Relaxed structures from a DFT study of S at the Σ13 (320)[001] symmetric tilt grain boundary in fcc Cu

They can include metastable forms and reference structures, such as a clean host or a free molecule. Learned potentials proposed many of the starting structures, and made any amorphous part.

A slab (Cu149S), relaxed in r2SCAN with the first 24 atoms held:
150
Lattice="5.3635 6.4461 0 -5.3635 6.4461 0 0 0 37.28" pbc="T T F"
Cu 0.001 3.443 16.398
Cu -1.787 9.889 16.398
Cu 1.788 9.889 16.398
Cu 0.001 1.024 16.873
Cu -1.787 7.47 16.873
Cu 1.788 7.47 16.873
Cu -1.787 4.942 17.011
Cu 1.788 4.942 17.011
Cu 0.001 11.388 17.011
Cu -1.787 2.52 18.138
Cu 1.788 2.519 18.138
Cu -3.575 6.287 18.144
Cu 0.001 6.287 18.144
Cu 3.576 6.287 18.144
Cu 0.001 8.966 18.138
Cu -1.787 4.937 19.281
Cu 1.788 4.937 19.281
Cu 0.001 11.383 19.281
Cu 0.001 1.023 19.424
Cu -1.787 7.469 19.424
Cu 1.788 7.469 19.424
Cu 0.001 3.444 19.907
Cu -1.787 9.89 19.907
Cu 1.788 9.89 19.907
Cu 0.082 1.531 6.516
S 1.788 7.85 6.513
Cu -1.866 7.978 6.516
Cu -1.838 5.494 6.945
Cu 1.79 5.51 6.921
Cu 0.054 11.94 6.945
Cu -1.846 2.978 7.312
Cu 0.062 9.425 7.312
Cu 1.79 3.057 7.37
Cu -0.026 6.952 7.82
Cu 3.605 6.952 7.819
Cu -3.574 6.975 7.876
Cu -0.041 4.443 8.243
Cu 3.62 4.443 8.243
Cu -3.574 4.489 8.345
Cu -0.014 2.018 8.867
Cu 1.79 8.43 8.876
Cu -1.77 8.465 8.868
Cu 1.789 5.92 9.346
Cu -1.769 5.975 9.349
Cu -0.015 12.421 9.349
Cu -1.791 3.48 9.816
Cu 1.789 3.481 9.823
Cu 0.006 9.926 9.816
Cu 0.007 7.438 10.352
Cu 3.571 7.438 10.352
Cu -3.575 7.459 10.356
Cu -3.574 4.978 10.803
Cu -0.003 4.957 10.793
Cu 3.582 4.956 10.794
Cu -0.003 2.487 11.336
Cu -1.782 8.932 11.335
Cu 1.789 8.929 11.32
Cu 0.001 0.014 11.832
Cu -1.787 6.46 11.832
Cu 1.79 6.456 11.819
Cu -1.79 3.968 12.281
Cu 1.789 3.962 12.281
Cu 0.004 10.413 12.281
Cu -3.575 7.951 12.856
Cu 0 7.952 12.853
Cu 3.578 7.952 12.853
Cu -3.574 5.462 13.268
Cu 0.003 5.461 13.26
Cu 3.575 5.462 13.26
Cu 0 2.974 13.833
Cu -1.785 9.42 13.833
Cu 1.789 9.417 13.826
Cu -0.001 0.526 14.324
Cu -1.785 6.972 14.324
Cu 1.789 6.975 14.315
Cu -1.786 4.439 14.704
Cu 1.788 4.439 14.703
Cu 0.001 10.887 14.704
Cu -3.575 8.464 15.409
Cu 0.002 8.464 15.412
Cu 3.574 8.464 15.413
Cu -3.575 5.968 15.693
Cu 0.003 5.967 15.692
Cu 3.574 5.967 15.693
Cu -3.575 5.971 20.595
Cu 0 5.969 20.596
Cu 3.577 5.969 20.596
Cu -3.575 8.467 20.883
Cu 0 8.465 20.886
Cu 3.576 8.465 20.885
Cu -1.787 4.445 21.594
Cu 1.789 4.446 21.594
Cu 0.001 10.892 21.593
Cu 0.001 0.532 21.972
Cu -1.787 6.978 21.973
Cu 1.789 6.977 21.971
Cu 0.001 2.978 22.461
Cu -1.787 9.424 22.461
Cu 1.789 9.424 22.46
Cu -3.574 5.469 23.028
Cu 0.001 5.468 23.028
Cu 3.578 5.468 23.028
Cu -3.574 7.958 23.444
Cu 0.002 7.958 23.445
Cu 3.577 7.958 23.445
Cu -1.787 3.971 24.017
Cu 1.789 3.972 24.017
Cu 0.002 10.418 24.017
Cu 0.001 0.022 24.47
Cu -1.787 6.468 24.47
Cu 1.789 6.468 24.469
Cu 0.001 2.495 24.961
Cu -1.787 8.941 24.961
Cu 1.789 8.941 24.961
Cu -3.575 4.974 25.487
Cu 0.001 4.974 25.488
Cu 3.577 4.973 25.487
Cu -3.574 7.462 25.947
Cu 0.001 7.462 25.947
Cu 3.577 7.462 25.947
Cu -1.786 3.487 26.483
Cu 1.789 3.487 26.483
Cu 0.001 9.933 26.483
Cu -1.786 5.972 26.955
Cu 1.789 5.972 26.954
Cu 0.002 12.418 26.955
Cu 0.002 2.014 27.444
Cu -1.786 8.46 27.443
Cu 1.79 8.46 27.444
Cu -3.574 4.484 27.951
Cu 0.002 4.484 27.951
Cu 3.578 4.484 27.951
Cu -3.574 6.982 28.417
Cu 0.002 6.982 28.417
Cu 3.578 6.982 28.417
Cu -1.785 2.985 29.001
Cu 1.79 2.985 29
Cu 0.003 9.431 29
Cu -1.786 5.471 29.465
Cu 1.79 5.471 29.465
Cu 0.003 11.917 29.465
Cu 0.003 1.519 29.918
Cu -1.786 7.965 29.917
Cu 1.79 7.965 29.918
Cu 0.002 4 30.354
Cu -1.785 10.447 30.353
Cu 1.791 10.447 30.354
Cu -3.573 6.48 30.774
Cu 0.001 6.479 30.773
Cu 3.578 6.48 30.773

A slab (Cu149S), relaxed in r2SCAN with the first 24 atoms held:
150
Lattice="5.3635 6.4461 0 -5.3635 6.4461 0 0 0 37.28" pbc="T T F"
Cu 0.001 3.443 16.398
Cu -1.787 9.889 16.398
Cu 1.788 9.889 16.398
Cu 0.001 1.024 16.873
Cu -1.787 7.47 16.873
Cu 1.788 7.47 16.873
Cu -1.787 4.942 17.011
Cu 1.788 4.942 17.011
Cu 0.001 11.388 17.011
Cu -1.787 2.52 18.138
Cu 1.788 2.519 18.138
Cu -3.575 6.287 18.144
Cu 0.001 6.287 18.144
Cu 3.576 6.287 18.144
Cu 0.001 8.966 18.138
Cu -1.787 4.937 19.281
Cu 1.788 4.937 19.281
Cu 0.001 11.383 19.281
Cu 0.001 1.023 19.424
Cu -1.787 7.469 19.424
Cu 1.788 7.469 19.424
Cu 0.001 3.444 19.907
Cu -1.787 9.89 19.907
Cu 1.788 9.89 19.907
Cu 0.018 1.487 6.531
Cu -1.803 7.933 6.533
Cu -1.773 5.48 6.957
Cu 1.789 5.451 6.97
Cu -0.013 11.927 6.958
Cu -1.774 2.988 7.39
Cu 1.789 2.981 7.373
Cu -0.012 9.433 7.392
Cu 0.027 6.959 7.832
Cu 3.552 6.959 7.832
Cu -3.575 6.933 7.851
Cu -3.574 4.453 8.289
Cu 0.004 4.464 8.295
Cu 3.575 4.464 8.296
Cu 1.789 8.435 8.79
Cu -0.003 2.005 8.873
Cu -1.782 8.451 8.874
Cu 1.789 5.974 9.337
Cu -1.784 5.963 9.359
Cu -0.002 12.409 9.36
Cu -1.798 3.482 9.824
Cu 1.789 3.484 9.836
Cu 0.012 9.929 9.824
Cu 0.012 7.452 10.346
Cu 3.566 7.452 10.346
Cu -3.575 7.453 10.353
Cu -3.575 4.967 10.805
Cu 0.002 4.961 10.801
Cu 3.575 4.961 10.801
Cu -0.006 2.486 11.336
Cu -1.78 8.932 11.336
Cu 1.789 8.932 11.324
Cu -0.004 0.016 11.827
Cu -1.783 6.462 11.826
Cu 1.789 6.456 11.819
Cu -1.789 3.964 12.284
Cu 1.788 3.959 12.291
Cu 0.003 10.41 12.285
Cu -3.575 7.951 12.851
Cu 0.005 7.95 12.852
Cu 3.572 7.95 12.852
Cu -3.575 5.464 13.262
Cu 0.002 5.459 13.262
Cu 3.575 5.459 13.262
Cu -0.002 2.97 13.834
Cu -1.784 9.417 13.834
Cu 1.789 9.418 13.832
Cu -0.001 0.527 14.32
Cu -1.785 6.974 14.32
Cu 1.789 6.971 14.318
Cu -1.788 4.441 14.703
Cu 1.789 4.438 14.706
Cu 0.003 10.887 14.703
Cu -3.575 8.463 15.41
Cu 0.001 8.464 15.414
Cu 3.575 8.464 15.413
Cu -3.575 5.97 15.692
Cu 0 5.968 15.693
Cu 3.576 5.968 15.694
Cu -3.575 5.969 20.598
Cu 0.002 5.968 20.598
Cu 3.575 5.968 20.597
Cu -3.575 8.463 20.881
Cu 0.001 8.462 20.884
Cu 3.576 8.463 20.884
Cu -1.787 4.441 21.59
Cu 1.789 4.44 21.591
Cu 0.001 10.887 21.59
Cu -0.001 0.527 21.972
Cu -1.784 6.973 21.973
Cu 1.789 6.972 21.976
Cu 0 2.971 22.46
Cu -1.785 9.417 22.46
Cu 1.789 9.418 22.462
Cu -3.574 5.462 23.027
Cu 0.002 5.461 23.029
Cu 3.577 5.461 23.029
Cu -3.574 7.951 23.441
Cu 0.006 7.952 23.448
Cu 3.573 7.952 23.448
Cu -1.787 3.964 24.009
Cu 1.789 3.962 24.011
Cu 0.002 10.411 24.008
Cu -0.002 0.014 24.467
Cu -1.784 6.461 24.467
Cu 1.789 6.457 24.474
Cu -0.001 2.485 24.957
Cu -1.784 8.931 24.957
Cu 1.789 8.934 24.976
Cu -3.574 4.964 25.481
Cu 0.006 4.962 25.488
Cu 3.572 4.962 25.488
Cu -3.574 7.454 25.94
Cu 0.009 7.448 25.952
Cu 3.57 7.448 25.952
Cu -1.783 3.479 26.472
Cu 1.79 3.473 26.478
Cu -0.001 9.925 26.472
Cu -1.78 5.958 26.942
Cu -0.004 12.405 26.942
Cu 1.79 5.956 26.973
Cu -0.004 2.001 27.431
Cu -1.78 8.447 27.431
Cu 1.79 8.436 27.479
Cu -3.573 4.471 27.937
Cu 0.006 4.477 27.958
Cu 3.574 4.477 27.958
Cu -3.573 6.966 28.392
Cu 0.006 6.959 28.44
Cu 3.575 6.959 28.44
Cu -1.795 2.977 28.967
Cu 1.79 2.969 28.99
Cu 0.013 9.423 28.967
Cu -1.788 5.466 29.449
Cu 0.006 11.912 29.449
Cu 1.79 5.444 29.487
Cu 0.006 1.494 29.885
Cu -1.788 7.94 29.884
Cu 1.79 8.01 29.986
Cu -0.031 3.948 30.34
Cu -1.752 10.394 30.339
Cu 1.791 10.477 30.345
Cu -3.572 6.489 30.764
Cu -0.079 6.404 30.861
Cu 3.66 6.405 30.86
S 1.791 6.832 31.91
